Relaxed structures: P4/nmm LaCuOSe(100) on I4/m Ba2CaWO6(110)

2 cells of LaCuOSe(100) on 2 of Ba2CaWO6(110), with [010] along [1-10]; the film is strained by +3.6% and −4.2% in the plane and +0.8% along its normal. The learned potential PET-MAD placed the film on the substrate, for up to three pairs of terminations. DFT then relaxed up to 6 Å on each side of the interface, with the rest of the substrate held and the rest of the film rigid, and the same atoms of each slab alone.

The interface (20 Ba, 10 Ca, 18 Cu, 18 La, 78 O, 18 Se and 10 W atoms), relaxed in r2SCAN+rVV10:
172
Lattice="5.9237 5.9258 0 -5.9279 5.9258 0 0 0 51.2" pbc="T T F"
O -0.32 5.603 6.748
O -0.323 11.529 6.748
O -2.87 3.053 7.103
Ba -0.032 3.129 7.082
Ba -2.803 5.892 7.088
Ba 3.123 5.892 7.088
O -2.872 8.978 7.103
Ba -0.034 9.055 7.082
O 1.601 1.62 8.912
O 1.599 7.546 8.912
Ca 0.018 0.018 8.974
W 2.959 2.96 9.015
O -4.312 4.333 9.028
O 1.614 4.333 9.028
Ca 0.016 5.943 8.974
O -1.615 7.518 9.031
O 4.311 7.518 9.031
W 2.957 8.886 9.015
O -1.597 4.308 9.17
O -1.599 10.233 9.17
O 2.876 2.876 10.944
O 2.874 8.802 10.944
Ba 0.003 2.966 11.146
Ba -2.961 5.931 11.146
Ba 2.965 5.931 11.146
Ba 0.001 8.892 11.146
O 0.048 0.047 11.298
O 0.046 5.973 11.298
W 0 0 13.213
O -1.359 1.358 13.213
Ca -2.964 2.963 13.213
Ca 2.962 2.963 13.213
O -4.569 4.567 13.213
O -1.36 4.568 13.159
O 1.357 4.567 13.213
O 4.566 4.568 13.159
W -0.002 5.926 13.213
O -1.361 7.284 13.213
O 1.358 1.358 13.267
O 1.356 7.284 13.267
O -0.04 5.888 15.134
O 5.886 5.888 15.134
Ba -0.001 2.963 15.308
Ba -2.965 5.926 15.308
Ba 2.961 5.926 15.308
Ba -0.003 8.889 15.308
O -2.926 3.001 15.482
O 3 3.001 15.482
O 1.604 1.605 17.349
O 1.602 7.53 17.349
Ca 0 0 17.403
O -1.605 1.605 17.403
W -2.964 2.963 17.403
W 2.962 2.963 17.403
O -4.323 4.321 17.403
O 1.603 4.321 17.403
Ca -0.002 5.926 17.403
O -1.607 7.53 17.403
O -1.606 4.321 17.457
O 4.32 4.321 17.457
O 2.924 2.925 19.323
O 2.921 8.851 19.323
Ba -0.001 2.963 19.498
Ba -2.965 5.926 19.498
Ba 2.961 5.926 19.498
Ba -0.003 8.889 19.498
O 0.038 0.038 19.672
O 0.036 5.964 19.672
O -1.381 7.261 21.443
W -0.026 0.033 21.588
O 1.305 1.42 21.626
Ca -2.988 2.991 21.565
O -1.334 4.539 21.559
O -4.58 4.611 21.588
O 4.548 4.591 21.554
W -0.019 5.955 21.614
O 1.352 7.304 21.63
O 4.514 7.302 21.556
Ca -2.959 8.886 21.583
O 1.368 4.594 21.685
O -0.12 6.013 23.538
O 5.846 5.981 23.502
Ba -0.132 2.944 23.622
Ba -3.048 5.825 23.627
Ba 2.979 6.07 23.649
Ba 0.116 8.996 23.648
O -2.435 8.374 23.771
O -3.091 3.119 23.885
O 1.684 4.217 25.179
O -4.2 7.468 25.384
O -1.578 10.163 25.372
W -2.942 8.869 25.455
O -1.729 1.768 25.606
W -3.033 3.05 25.837
O 1.414 7.7 25.84
Ca -0.11 0.116 25.87
O -1.809 4.565 25.851
Ca 0.215 5.709 25.862
O 1.457 10.334 25.903
O -2.042 8.002 26.865
O -3.118 3.143 27.766
La -2.554 5.677 27.989
O -0.272 6.223 27.97
La 0.288 8.504 27.974
Se 0.436 2.525 28.102
Se 3.447 5.532 28.106
Cu 2.736 3.235 28.421
Cu -0.315 0.366 28.823
O -1.676 4.666 29.932
La 0.66 5.299 29.94
O 1.292 7.633 29.93
La -2.338 2.37 29.97
Se -4.921 4.952 30.15
Cu 1.396 1.75 30.197
Cu 4.226 4.571 30.197
Se -2.041 8.002 30.25
Cu -0.143 0.184 32.037
Se 0.315 2.653 32.143
O -3.081 3.114 32.076
La -2.423 5.436 32.108
Se 3.309 5.648 32.142
O -0.101 6.059 32.066
La 0.522 8.382 32.107
Cu 2.769 3.197 32.17
Cu 1.365 1.629 34.137
La -2.244 2.283 34.138
O -1.594 4.588 34.139
Cu 4.327 4.591 34.137
Se -5.055 5.082 34.137
La 0.718 5.246 34.138
O 1.368 7.551 34.139
Se -2.093 8.045 34.137
Cu -0.122 0.159 36.174
Se 0.374 2.63 36.176
O -3.092 3.121 36.174
Cu 2.84 3.122 36.174
La -2.44 5.426 36.174
Se 3.336 5.593 36.176
O -0.13 6.084 36.174
La 0.522 8.389 36.174
Cu 1.365 1.629 38.211
La -2.244 2.283 38.212
O -1.594 4.588 38.212
Cu 4.327 4.591 38.211
Se -5.055 5.082 38.21
La 0.718 5.246 38.212
O 1.368 7.551 38.212
Se -2.093 8.045 38.21
Cu -0.201 0.24 40.169
Se 0.313 2.686 40.217
Cu 2.761 3.203 40.169
La -2.431 5.426 40.209
Se 3.275 5.649 40.217
La 0.531 8.389 40.209
O -3.079 3.113 40.281
O -0.117 6.076 40.281
Se -5.066 5.1 42.111
Se -2.104 8.063 42.111
Cu 1.218 1.774 42.235
Cu 4.18 4.737 42.235
O -1.625 4.619 42.347
O 1.337 7.582 42.347
La -2.319 2.351 42.435
La 0.642 5.314 42.435
Cu -0.313 0.331 43.854
Cu 2.648 3.294 43.854
La -2.588 5.584 44.139
La 0.374 8.547 44.139
O -3.381 3.41 44.275
O -0.419 6.373 44.275
Se 0.504 2.478 44.474
Se 3.466 5.441 44.474

The strained slab of P4/nmm LaCuOSe(100) alone (18 Cu, 18 La, 18 O and 18 Se atoms), relaxed in r2SCAN+rVV10:
72
Lattice="5.9237 5.9258 0 -5.9279 5.9258 0 0 0 30.24" pbc="T T F"
Se 0.581 2.418 6.802
Se 3.542 5.381 6.802
O -3.415 3.457 6.957
O -0.453 6.42 6.957
La -2.617 5.621 7.131
La 0.345 8.584 7.131
Cu -0.289 0.324 7.519
Cu 2.673 3.287 7.519
La -2.328 2.371 8.82
La 0.633 5.334 8.82
O -1.631 4.636 8.907
O 1.331 7.599 8.907
Cu 1.192 1.805 9.063
Cu 4.153 4.768 9.063
Se -5.022 5.064 9.203
Se -2.06 8.027 9.203
O -3.064 3.108 10.993
O -0.102 6.071 10.993
Cu -0.19 0.241 11.096
Se 0.319 2.692 11.085
Cu 2.772 3.204 11.096
La -2.424 5.429 11.07
Se 3.281 5.655 11.085
La 0.538 8.392 11.07
Cu 1.371 1.633 13.082
La -2.239 2.288 13.083
O -1.589 4.593 13.084
Cu 4.332 4.596 13.082
Se -5.05 5.087 13.082
La 0.723 5.251 13.083
O 1.373 7.556 13.084
Se -2.088 8.05 13.082
Cu -0.116 0.164 15.119
Se 0.379 2.635 15.12
O -3.086 3.126 15.119
Cu 2.846 3.127 15.119
La -2.434 5.431 15.118
Se 3.341 5.598 15.12
O -0.125 6.089 15.119
La 0.527 8.394 15.118
Cu 1.371 1.633 17.155
La -2.239 2.288 17.156
O -1.589 4.593 17.157
Cu 4.332 4.596 17.155
Se -5.05 5.087 17.155
La 0.723 5.251 17.156
O 1.373 7.556 17.157
Se -2.088 8.05 17.155
Cu -0.196 0.245 19.114
Cu 2.766 3.208 19.114
Se 0.318 2.691 19.161
O -3.074 3.118 19.225
La -2.425 5.431 19.153
Se 3.28 5.654 19.161
O -0.112 6.081 19.225
La 0.536 8.394 19.153
Se -5.061 5.105 21.056
Se -2.099 8.068 21.056
Cu 1.223 1.778 21.179
Cu 4.185 4.741 21.179
O -1.619 4.624 21.292
O 1.343 7.587 21.292
La -2.314 2.355 21.379
La 0.648 5.318 21.379
Cu -0.308 0.336 22.799
Cu 2.654 3.299 22.799
La -2.583 5.589 23.083
La 0.379 8.552 23.083
O -3.376 3.414 23.22
O -0.414 6.377 23.22
Se 0.509 2.483 23.419
Se 3.471 5.446 23.419

The interface (20 Ba, 10 Ca, 18 Cu, 18 La, 78 O, 18 Se and 10 W atoms), relaxed in r2SCAN+rVV10:
172
Lattice="5.9237 5.9258 0 -5.9279 5.9258 0 0 0 51.2" pbc="T T F"
Ca -2.957 2.967 6.586
Ca -2.96 8.893 6.586
O -1.317 4.611 6.718
O 4.609 4.611 6.718
O -1.312 1.333 6.771
O -4.595 4.609 6.775
O 1.331 4.609 6.775
O -4.597 7.253 6.806
O -1.314 7.259 6.771
O 1.328 7.253 6.806
W -0.004 5.922 6.975
W -0.006 11.848 6.975
Ba 0.005 2.96 8.749
Ba 0.003 8.886 8.749
Ba -2.964 5.931 8.751
O -0.039 5.888 8.779
Ba 2.961 5.931 8.751
O 5.886 5.888 8.779
O -2.924 2.999 8.938
O -2.926 8.925 8.938
O 1.604 1.609 10.838
O 1.602 7.535 10.838
O -1.607 1.605 10.901
W -2.963 2.965 10.873
W 2.963 2.965 10.873
O -4.319 4.323 10.897
O 1.607 4.323 10.897
O -1.609 7.531 10.901
Ca 0.001 0.001 10.979
O -1.606 4.321 10.954
O 4.32 4.321 10.954
Ca -0.001 5.927 10.979
O 2.924 2.925 12.82
O 2.921 8.851 12.82
Ba -0.001 2.963 12.995
Ba -2.965 5.926 12.995
Ba 2.961 5.926 12.995
Ba -0.003 8.889 12.995
O 0.038 0.038 13.169
O 0.036 5.964 13.169
O -1.36 4.568 15.035
O 4.566 4.568 15.035
W 0 0 15.089
O -1.359 1.358 15.089
O 1.358 1.358 15.143
Ca -2.964 2.963 15.089
Ca 2.962 2.963 15.089
O -4.569 4.567 15.089
O 1.357 4.567 15.089
W -0.002 5.926 15.089
O -1.361 7.284 15.089
O 1.356 7.284 15.143
O -0.04 5.888 17.01
O 5.886 5.888 17.01
Ba -0.001 2.963 17.184
Ba -2.965 5.926 17.184
Ba 2.961 5.926 17.184
Ba -0.003 8.889 17.184
O -2.926 3.001 17.358
O 3 3.001 17.358
O 1.604 1.605 19.225
O 1.602 7.53 19.225
Ca 0 0 19.279
O -1.605 1.605 19.279
W -2.964 2.963 19.279
W 2.962 2.963 19.279
O -4.323 4.321 19.279
O -1.606 4.321 19.333
O 1.603 4.321 19.279
O 4.32 4.321 19.333
Ca -0.002 5.926 19.279
O -1.607 7.53 19.279
O -3.01 8.838 21.178
O 2.912 8.858 21.213
Ba -0.016 2.947 21.355
Ba -2.97 5.912 21.357
Ba 2.97 5.943 21.351
Ba 0.024 8.905 21.351
O -5.813 5.936 21.487
O -0.043 6.053 21.623
O -1.346 1.365 23.296
O -1.326 10.464 23.276
W 0.003 0.002 23.415
Ca 2.954 2.969 23.42
O 1.319 4.585 23.369
O -4.518 7.236 23.439
O -1.379 4.599 23.544
W 0.001 5.93 23.538
O 1.357 10.467 23.516
O -1.369 7.282 23.634
Ca 2.976 8.868 23.623
O 1.33 7.292 23.652
O 5.785 5.963 25.281
Ba -3.006 5.947 25.416
Ba -0.196 8.988 25.422
Ba 0.198 2.913 25.474
Ba 3.014 5.79 25.454
O 2.848 3.263 25.56
O 0.04 5.815 25.576
O -2.849 3.035 25.975
O -0.33 3.393 28.037
O 2.53 6.312 28.022
La -2.675 2.712 28.175
Se -5.3 5.308 28.159
La 0.31 5.628 28.223
Se -2.286 8.197 28.159
Cu -3.207 6.147 28.909
Cu -0.234 9.14 28.898
La 0.623 2.358 30.023
La 3.582 5.334 30.015
O -1.58 1.601 30.099
O 1.348 4.603 30.088
Cu -4.601 4.605 30.416
Cu -1.637 7.571 30.417
Se -1.965 4.931 30.461
Se 1.002 7.916 30.456
O -0.04 3.031 32.218
O 2.915 5.987 32.214
La -2.353 2.373 32.283
La 0.602 5.345 32.295
Se -5.566 5.587 32.335
Cu -3.103 6.094 32.322
Se -2.609 8.553 32.332
Cu -0.152 9.05 32.325
O -1.533 1.552 34.314
La 0.778 2.21 34.313
Cu -4.502 4.519 34.312
O 1.429 4.515 34.314
Se -2.033 5.009 34.312
La 3.74 5.173 34.313
Cu -1.54 7.481 34.312
Se 0.929 7.972 34.312
La -2.379 2.39 36.349
O -0.069 3.048 36.349
La 0.583 5.353 36.349
Cu -3.027 6.012 36.349
O 2.893 6.011 36.349
Cu -0.065 8.975 36.349
Se -5.494 5.52 36.351
Se -2.532 8.483 36.351
O -1.533 1.552 38.387
La 0.778 2.21 38.387
Cu -4.502 4.519 38.386
O 1.429 4.515 38.387
Se -2.033 5.009 38.385
La 3.74 5.173 38.387
Cu -1.54 7.481 38.386
Se 0.929 7.972 38.385
Cu -3.107 6.093 40.344
Cu -0.145 9.056 40.344
La -2.37 2.39 40.383
La 0.592 5.353 40.383
Se -5.554 5.576 40.392
Se -2.592 8.539 40.392
O -0.057 3.04 40.456
O 2.905 6.003 40.456
Se -2.044 5.027 42.286
Se 0.918 7.99 42.286
Cu -4.649 4.663 42.409
Cu -1.688 7.626 42.409
O -1.564 1.583 42.522
O 1.398 4.546 42.522
La 0.703 2.277 42.609
La 3.665 5.24 42.609
Cu -3.219 6.184 44.029
Cu -0.257 9.147 44.029
La -2.527 2.548 44.314
La 0.434 5.511 44.314
O -0.359 3.337 44.45
O 2.603 6.3 44.45
Se -5.364 5.368 44.649
Se -2.402 8.331 44.649
